Relaxed structures: P-3m1 Nd2O3(0001) on P-3m1 La2O3(0001)

1 cell of Nd2O3(0001) on 1 of La2O3(0001), with [1-210] along [11-20]; the film is strained by +2.2% and +2.2% in the plane and −3.1% along its normal. The learned potential PET-MAD placed the film on the substrate, for up to three pairs of terminations. DFT then relaxed up to 6 Å on each side of the interface, with the rest of the substrate held and the rest of the film rigid, and the same atoms of each slab alone.

The interface (6 La, 8 Nd and 21 O atoms), relaxed in r2SCAN+rVV10:
35
Lattice="3.9241 0 0 -1.9621 3.3984 0 0 0 53.76" pbc="T T F"
O -0.001 2.262 6.716
La 1.959 1.127 7.344
O 0.003 0.007 8.879
La -0.003 2.263 10.373
O 1.964 1.134 11.046
O 0 2.266 12.812
La 1.962 1.133 13.47
O 0 0 14.961
La 0 2.266 16.451
O 1.962 1.133 17.11
O 0 2.268 18.898
La 1.962 1.135 19.562
O -0.001 0.005 21.063
La -0.001 2.272 22.566
O 1.961 1.139 23.226
O -0.002 2.273 24.993
Nd 1.96 1.14 25.604
O -0.002 0.01 27.045
Nd -0.003 2.275 28.486
O 1.959 1.142 29.087
O -0.003 2.275 30.849
Nd 1.959 1.142 31.446
O -0.003 0.009 32.869
Nd -0.003 2.275 34.292
O 1.959 1.142 34.889
O -0.003 2.275 36.648
Nd 1.959 1.142 37.244
O -0.003 0.009 38.667
Nd -0.003 2.275 40.091
O 1.959 1.142 40.688
O -0.003 2.277 42.512
Nd 1.959 1.139 43.169
O -0.006 0.015 44.66
Nd 0.001 2.271 46.193
O 1.962 1.14 46.819

The strained slab of P-3m1 Nd2O3(0001) alone (8 Nd and 12 O atoms), relaxed in r2SCAN+rVV10:
20
Lattice="3.9241 0 0 -1.9621 3.3984 0 0 0 35.84" pbc="T T F"
O -0.008 2.281 7.151
Nd 1.953 1.147 7.738
O -0.008 0.016 9.203
Nd -0.009 2.281 10.632
O 1.953 1.148 11.236
O -0.009 2.281 13.001
Nd 1.953 1.149 13.597
O -0.009 0.015 15.021
Nd -0.009 2.281 16.444
O 1.953 1.148 17.041
O -0.009 2.281 18.799
Nd 1.953 1.149 19.396
O -0.009 0.015 20.819
Nd -0.009 2.281 22.243
O 1.953 1.148 22.839
O -0.009 2.283 24.664
Nd 1.953 1.146 25.32
O -0.012 0.022 26.811
Nd -0.005 2.277 28.345
O 1.956 1.146 28.97
